Relaxed structures from a DFT study of an O vacancy near the interface of amorphous Al2O3 on amorphous In3GaZn2O8

They can include metastable forms and reference structures, such as a clean host or a free molecule. Learned potentials proposed many of the starting structures, and made any amorphous part.

A periodic cell (Al104Ga20In60O315Zn40), relaxed in HSE06:
539
Lattice="11 11 0 -11 11 0 0 0 26.1985" pbc="T T T"
O -3.469 9.448 0.249
O 0.322 10.052 0.208
O 0.309 21.056 0.22
O 7.516 9.459 0.3
In -2.723 14.513 0.316
In -2.746 3.518 0.394
O 5.427 7.119 0.381
O -5.479 7.165 0.608
In 2.559 3.726 0.655
In 2.573 14.756 0.673
Zn -4.091 11.206 0.79
Zn 6.898 11.238 0.808
Zn -7.401 11.323 0.758
Zn 3.583 11.347 0.764
O -1.772 5.171 1.031
O -1.811 16.181 1.022
Ga -5.289 16.274 0.984
Ga -5.264 5.291 1.062
In 3.434 7.448 1.118
O 1.3 7.71 1.142
In -1.62 9.084 1.083
O -4.979 14.221 1.094
In 3.449 18.454 1.092
O 1.295 18.703 1.137
In -1.62 20.097 1.101
O 5.988 14.215 1.161
O 3.849 5.204 1.404
In 0.092 6.004 1.424
O 3.863 16.219 1.431
In 0.062 17.008 1.414
Zn 0.055 2.398 1.63
Zn 0.048 13.387 1.596
O -1.815 2.256 1.717
O -7.734 9.662 1.743
O 3.267 9.67 1.74
O -1.826 13.258 1.677
O -7.693 13.022 1.907
O 3.293 13.035 1.924
Zn -9.67 9.701 1.956
Zn 1.327 9.729 1.951
O 1.046 3.963 2.275
O 1.029 14.949 2.274
O -1.523 7.479 2.404
O -5.146 11.131 2.414
O 5.846 11.136 2.443
O -1.556 18.484 2.409
O -2.141 10.49 2.581
O 8.861 10.504 2.598
O -10.126 11.788 2.584
O 0.861 11.781 2.576
Zn -2.532 5.722 2.739
In -5.614 13.135 2.731
O -4.518 16.727 2.686
Zn -2.573 16.716 2.719
O -4.471 5.679 2.764
In 5.35 13.136 2.788
O -7.106 7.264 3.148
O 3.936 7.264 3.144
Zn 4.156 5.16 3.406
Zn 4.123 16.184 3.435
Ga -0.678 11.073 3.518
Ga 10.337 11.081 3.517
Ga -8.634 12.532 3.48
Ga 2.338 12.536 3.48
Zn -2.124 13.707 3.508
Zn -2.122 2.705 3.551
O 0.591 6.494 3.612
In -6.755 9.424 3.586
O 0.256 9.433 3.641
In 4.261 9.458 3.575
O 0.555 17.485 3.601
O 0.249 20.428 3.637
O -3.832 12.95 3.936
O -1.547 4.489 4.032
O 7.159 12.965 3.957
O -1.584 15.494 4.011
Ga -0.78 7.726 4.113
In -3.747 10.699 4.149
O -6.243 14.487 4.141
Ga -0.809 18.718 4.114
O -4.87 8.932 4.19
O 6.136 8.938 4.184
In 7.262 10.705 4.165
O 4.734 14.518 4.196
In 0.665 4.427 4.311
Zn 2.341 7.087 4.305
O -7.484 11.323 4.296
O 3.516 11.346 4.295
In 0.636 15.421 4.308
Zn 2.295 18.09 4.292
O -0.961 1.473 4.625
In -4.556 6.907 4.593
In 6.418 6.914 4.579
O -0.967 12.484 4.605
O 2.698 5.252 4.825
O 2.654 16.26 4.836
O 1.782 2.572 4.889
O 1.768 13.574 4.89
O -2.447 7.144 4.995
O -2.476 18.138 5
O -8.075 8.681 5.234
O 2.951 8.693 5.226
Zn 1.194 9.482 5.391
Zn 1.172 20.476 5.397
O -2.175 10.177 5.585
O 8.818 10.169 5.608
In -4.697 13.878 5.598
In 6.315 13.888 5.628
O -4.126 4.999 5.687
O -4.162 15.997 5.655
O -0.155 8.096 5.894
O -0.175 19.086 5.889
Zn -6.673 11.511 6.044
O -4.652 11.499 5.989
O 6.347 11.492 5.999
In -2.056 15.98 6.047
In -2.023 4.968 6.067
Zn 4.327 11.508 6.05
In 3.118 14.878 6.218
In 3.095 3.894 6.251
O 0.136 4.859 6.286
O -5.837 6.932 6.259
O 5.167 6.947 6.27
O 0.089 15.855 6.274
Zn 1.162 1.588 6.529
In 9.161 12.041 6.499
In -1.853 12.057 6.476
Zn 1.161 12.59 6.533
O -6.491 13.402 6.6
O 4.519 13.39 6.615
O -2.9 13.953 6.744
O -2.883 2.943 6.757
In -2.109 8.407 6.828
In -2.127 19.401 6.841
O -9.856 10.652 6.878
O 1.169 10.656 6.874
Zn 0.38 6.577 7.072
In -7.118 8.244 7.115
In 3.893 8.261 7.128
Zn 0.361 17.566 7.065
Zn -5.139 5.471 7.312
Zn -5.147 16.467 7.303
O -0.401 2.051 7.492
O -0.409 13.037 7.491
O -1.644 6.409 7.638
O -6.678 10.275 7.589
O 4.319 10.289 7.606
O -1.668 17.408 7.636
O 2.124 2.811 7.768
O 2.123 13.826 7.755
O 1.79 7.766 7.865
O 1.773 18.753 7.864
O -3.817 8.734 7.952
O 7.174 8.743 7.979
In -4.556 10.75 7.993
In 6.444 10.758 8.009
O 4.16 4.713 8.078
O 4.17 15.709 8.074
Ga 0.934 9.471 8.229
Ga 0.927 20.462 8.232
O -2.638 11.554 8.393
O 8.366 11.555 8.411
In -6.991 13.52 8.701
In 4.002 13.53 8.703
O -0.817 9.141 8.789
In -3.224 13.771 8.846
O -0.822 20.131 8.794
O -4.175 4.82 8.917
O -5.043 12.707 8.926
O 5.958 12.715 8.932
In 7.78 13.774 8.856
O -4.188 15.816 8.91
In 0.366 2.996 9.124
In 0.36 14 9.113
O -6.623 8.007 9.204
O 4.376 8.024 9.222
Zn -2.376 16.588 9.249
Zn -2.361 5.589 9.25
O -1.566 3.834 9.72
O -1.574 14.834 9.714
Zn 2.259 7.516 9.819
In -4.446 8.129 9.846
O -9.166 9.63 9.838
O 1.831 9.64 9.84
In -7.029 10.073 9.845
Zn 2.248 18.505 9.817
In 6.55 8.143 9.877
In 3.965 10.091 9.863
In 4.796 5.215 10.041
O -7.698 12.027 9.964
O 3.286 12.048 9.976
In 4.793 16.215 10.039
O -4.918 10.154 10.162
O 6.075 10.172 10.183
In -1.736 11.089 10.188
In 9.269 11.091 10.204
O -0.1 1.284 10.331
Ga -0.866 8.064 10.344
O -0.115 12.296 10.332
Ga -0.871 19.055 10.347
O 1.793 3.78 10.398
O -2.51 7.198 10.401
O 1.785 14.768 10.397
O -2.515 18.191 10.41
O 0.506 6.92 10.63
O 0.501 17.912 10.639
Zn -9.441 11.438 10.666
Zn 1.537 11.437 10.67
O -6.409 14.262 10.708
O 4.59 14.266 10.708
Zn -5.055 12.643 10.924
O -3.036 12.679 10.887
Zn 5.947 12.655 10.93
O 7.968 12.683 10.896
O 3.188 6.325 11.049
O 3.185 17.322 11.048
O -5.015 6.513 11.123
O 5.986 6.508 11.134
O -1.173 9.521 11.523
O -1.178 20.515 11.525
Ga -8.035 13.846 11.582
Ga 2.961 13.82 11.572
In -1.803 2.983 11.896
In 1.39 5.349 11.852
In -1.8 13.972 11.89
In 1.391 16.334 11.853
O -7.281 9.529 12.011
O 3.716 9.532 12.022
Zn -3.164 6.429 12.154
Zn -3.16 17.412 12.161
In -6.534 7.477 12.29
In 4.465 7.479 12.296
O 2.098 12.349 12.309
O -8.893 12.37 12.305
O -0.162 3.992 12.434
O -0.177 15.004 12.442
O -3.056 4.565 12.622
O -3.059 15.551 12.634
O -4.79 8.53 12.735
O 6.211 8.543 12.724
O -5.651 12.213 12.69
O 5.344 12.228 12.693
Zn -5.488 10.323 12.799
Zn 5.515 10.337 12.794
O 2.891 15.146 12.846
O 2.896 4.168 12.855
O -0.967 1.426 13.318
Ga -1.086 8.978 13.311
O -0.971 12.414 13.313
Ga -1.094 19.974 13.311
O -2.316 7.598 13.508
O -2.322 18.592 13.513
Ga 0.854 1.472 13.607
Ga 0.85 12.447 13.615
O 0.618 8.399 13.747
In -8.542 9.447 13.658
In 2.465 9.447 13.675
O 0.611 19.399 13.749
O 0.853 5.699 13.986
O 3.41 7.521 14.021
O 0.863 16.687 14.003
O 3.399 18.529 14.009
Al -0.05 4.234 14.158
Ga -5.104 13.036 14.208
Ga 5.905 13.046 14.211
Al -0.047 15.223 14.167
Al -3.486 4.223 14.297
O -5.336 14.878 14.266
O 5.678 14.889 14.252
Al -3.497 15.208 14.306
Zn 3.834 4.496 14.405
Zn 3.842 15.464 14.39
O -3.297 13.41 14.458
O 7.713 13.424 14.455
In -3.883 8.509 14.606
In 7.11 8.519 14.6
O -9.635 10.976 14.558
O 1.359 10.963 14.58
O 0.948 2.913 14.75
O -4.653 10.454 14.681
O 6.37 10.477 14.67
O 0.952 13.896 14.74
O -1.575 9.941 14.836
O 9.419 9.948 14.827
O -1.555 4.5 15.047
Al 0.74 7.099 14.954
Al 0.736 18.098 14.954
O -1.548 15.479 15.073
In -1.853 12.085 15.213
In 9.15 12.098 15.219
O -3.726 5.699 15.375
O -3.723 16.685 15.382
O -7.946 9.383 15.727
O 3.064 9.378 15.736
O 4.05 5.776 15.948
O -0.803 7.258 15.863
Al -7.37 7.632 15.855
Al 3.633 7.632 15.874
O -5.754 12.571 15.933
O 5.258 12.583 15.936
O 4.045 16.774 15.915
O -0.806 18.261 15.865
Al -2.033 5.971 15.963
O -5.386 7.682 15.959
O 5.621 7.673 15.956
Al -2.033 16.969 15.966
O 1.917 6.88 16.214
O 1.913 17.88 16.215
O 3.008 3.55 16.316
Al -1.233 8.964 16.314
Al -9.183 10.538 16.263
Al 1.827 10.527 16.291
Al -4.853 11.063 16.294
Al 6.163 11.078 16.29
O 3.019 14.533 16.288
Al -1.247 19.971 16.302
Al -5.24 5.857 16.409
Al 5.768 5.858 16.423
Al 1.227 2.672 16.512
Al 1.233 13.646 16.503
O -2.926 8.478 16.63
O 8.067 8.478 16.617
O -0.61 2.097 16.689
O -0.602 13.064 16.675
Al 2.377 16.196 16.702
Al 2.389 5.225 16.761
O -3.172 11.398 16.785
O 7.839 11.426 16.792
O -8.966 12.157 16.886
O 2.061 12.154 16.887
O 0.278 20.734 16.928
O 0.294 9.703 16.953
Al -6.457 13.876 16.954
Al 4.54 13.865 16.975
O 0.653 15.322 17.032
O 0.667 4.34 17.085
O -5.262 15.18 17.237
O 5.728 15.188 17.241
Al -1.23 3.597 17.414
O -5.506 9.856 17.402
O 5.503 9.858 17.361
Al -1.213 14.594 17.36
O -2.112 5.179 17.545
Al -4.469 8.28 17.497
Al 6.522 8.294 17.489
O -2.104 16.174 17.547
O -2.948 13.887 17.773
O 8.039 13.908 17.839
O -7.16 7.764 17.871
O 3.87 7.773 17.902
O -4.385 6.418 17.976
O -4.378 17.406 17.991
Al -3.74 4.476 18.124
Al -3.721 15.452 18.106
O -8.423 10.271 18.212
O 2.571 10.271 18.2
Al -6.927 9.419 18.335
Al 4.092 9.451 18.333
Al -3.079 12.245 18.325
Al 7.897 12.252 18.352
O -6.812 13.032 18.441
O 2.556 5.355 18.517
O 4.189 13.032 18.468
O 2.536 16.317 18.453
Al 0.861 9.609 18.694
Al -8.485 12.141 18.708
Al 2.53 12.147 18.731
Al 0.813 20.633 18.663
O 1.422 2.591 18.833
O 1.421 13.591 18.805
Al 2.687 17.978 18.947
Al 1.097 4.399 19.093
Al 2.807 6.997 19.08
Al 1.092 15.383 19.077
O 1.305 19.015 19.148
O -0.814 3.513 19.2
O 1.381 8.007 19.249
O 6.811 8.581 19.233
O -4.534 11.64 19.159
O 6.452 11.656 19.167
O -0.806 14.502 19.161
O -4.203 8.561 19.253
O -0.825 9.091 19.286
O -0.871 20.107 19.264
O -1.684 11.895 19.355
O 9.317 11.897 19.358
O 0.025 16.764 19.448
Al -0.133 1.87 19.537
O 0.022 5.772 19.469
Al -0.123 12.868 19.524
O -10.223 11.223 19.553
O 0.767 11.224 19.551
Al -3.797 6.831 19.701
Al -3.809 17.885 19.69
O -3.516 4.784 19.879
Al -0.329 7.451 19.939
Al -5.953 12.538 19.93
O -3.477 15.641 19.866
Al -1.578 16.033 19.947
Al -0.362 18.449 19.892
Al -1.581 5.066 19.974
Al 5.043 12.564 19.991
O -2.103 17.801 20.02
O -2.088 6.839 20.057
O -6.484 9.419 20.139
O 4.52 9.58 20.052
Al -1.519 10.366 20.248
Al 9.429 10.362 20.248
Al -4.63 10.026 20.293
Al 6.302 10.019 20.28
O -7.646 11.889 20.386
O 3.297 11.946 20.448
O 3.414 17.811 20.544
O 3.53 6.763 20.688
O 1.8 4.313 20.923
O 6.026 6.345 20.917
O -5.084 6.437 20.887
O 1.819 15.341 20.9
O 7.919 10.23 21.046
O 5.879 13.897 20.964
O -3.031 10.203 21.053
O 0.396 1.903 21.281
Al -6.203 7.802 21.292
O 0.413 12.933 21.267
Al -4.761 15.59 21.274
Al 6.11 15.682 21.329
Al -10.103 11.193 21.448
O 5.568 11.437 21.414
O -5.399 11.491 21.399
O -8.96 9.85 21.549
O 2.021 9.846 21.525
Al -7.251 10.495 21.474
Al 3.753 10.468 21.46
Al 0.931 11.225 21.452
O -1.172 15.632 21.629
Al 2.918 16.526 21.642
O 0.132 18.458 21.597
O -1.179 4.65 21.65
Al 2.914 5.46 21.685
O 0.129 7.439 21.657
O -0.613 10.435 21.734
O 10.36 10.412 21.725
Al 4.938 7.492 21.783
O 6.13 8.821 21.976
O -4.882 8.854 21.955
Al 1.32 3.093 22.097
Al 1.339 14.128 22.084
Al -4.532 12.916 22.176
O 4.33 15.608 22.227
O 4.319 4.524 22.263
Al 6.477 12.757 22.286
Al 1.684 8.181 22.39
Al 1.657 19.171 22.386
Al 0.093 5.767 22.541
Al 0.082 16.789 22.501
O -7.414 8.296 22.575
O 3.552 8.405 22.625
Al -3.445 9.542 22.632
Al 7.518 9.629 22.642
O -2.853 13.267 22.741
O 8.136 13.327 22.705
O -3.846 4.878 22.84
O 1.872 6.316 22.821
O -3.796 15.844 22.827
O 1.857 17.334 22.793
Al -2.201 4.123 23.002
O -8.306 13.356 23
O 2.714 13.448 23.03
Al -2.157 15.109 23.014
O -7.044 10.91 23.267
O 3.95 10.957 23.283
O 0.616 15.084 23.333
O 0.625 4.053 23.352
O -2.027 8.853 23.426
Al -0.568 9.973 23.41
O -10.052 11.388 23.435
O 0.976 11.432 23.428
Al -0.586 21.024 23.429
O 8.927 8.947 23.47
Al -6.921 14.317 23.51
Al 4.102 14.419 23.525
O 5.112 6.723 23.573
O 7.028 11.12 23.589
O -3.929 10.962 23.657
O -5.456 13.333 23.661
O 5.548 13.401 23.696
O -1.215 16.978 23.704
O -1.216 5.874 23.78
O 0.731 8.814 23.87
Al -8.409 11.797 23.866
Al 2.609 11.875 23.869
O 0.687 19.803 23.859
O -6.039 6.459 24.083
Al -4.489 16.818 24.141
Al -4.503 5.768 24.241
Al -6.919 7.915 24.209
Al 4.096 8.035 24.239
Al -2.653 12.236 24.198
Al -5.61 10.802 24.315
Al 5.382 10.889 24.326
Al 8.473 12.481 24.254
Al -1.798 7.367 24.417
Al -1.799 18.426 24.398
O -1.678 3.366 24.619
O -1.215 11.262 24.555
O 9.788 11.331 24.579
O -1.657 14.522 24.645
O -3.498 7.123 24.832
O -5.686 9.105 24.822
O 5.346 9.183 24.835
O -3.502 18.145 24.819
Al 0.051 3.825 24.978
Al 0.076 14.837 24.968
Al 0.49 11.582 25.334
O -7.039 14.347 25.286
O 3.98 14.409 25.31
O 2.756 19.04 25.344
Al 0.487 0.586 25.372
O 2.779 8.005 25.361
O -8.69 11.557 25.541
O 2.313 11.588 25.542
O -4.566 15.657 25.473
O -4.444 4.615 25.582
Al 0.968 8.401 25.628
O -3.571 12.782 25.617
Al -5.337 13.584 25.562
Al 5.661 13.622 25.604
Al 0.957 19.4 25.623
O 7.425 12.801 25.662
O -0.787 7.772 25.791
Al -4.515 8.212 25.811
Al 6.506 8.248 25.802
O -5.836 11.757 25.807
O 5.157 11.799 25.839
O 0.423 13.299 25.836
O -0.807 18.788 25.801
O 0.449 2.307 25.867
O 0.997 4.921 25.986
O 1.007 15.926 25.995
